Relaxed crystal structures

ScRu4Sn3 (I4/mmm), relaxed in r2SCAN:
{"group": "I4/mmm", "cell": {"a": 4.514, "c": 12.753}, "sites": [["Sc", "2a", 0, 0, 0], ["Ru", "8g", 0, 0.5, 0.1287], ["Sn", "2b", 0, 0, 0.5], ["Sn", "4e", 0, 0, 0.2469]]}

Nb2Ru3Sn2 (R3m), relaxed in r2SCAN:
{"group": "R3m", "cell": {"a": 4.44, "c": 21.544}, "sites": [["Nb", "3a", 0, 0, 0], ["Nb", "3a", 0, 0, 0.4931], ["Ru", "3a", 0, 0, 0.1235], ["Ru", "3a", 0, 0, 0.6191], ["Ru", "3a", 0, 0, 0.8717], ["Sn", "3a", 0, 0, 0.2535], ["Sn", "3a", 0, 0, 0.7425]]}
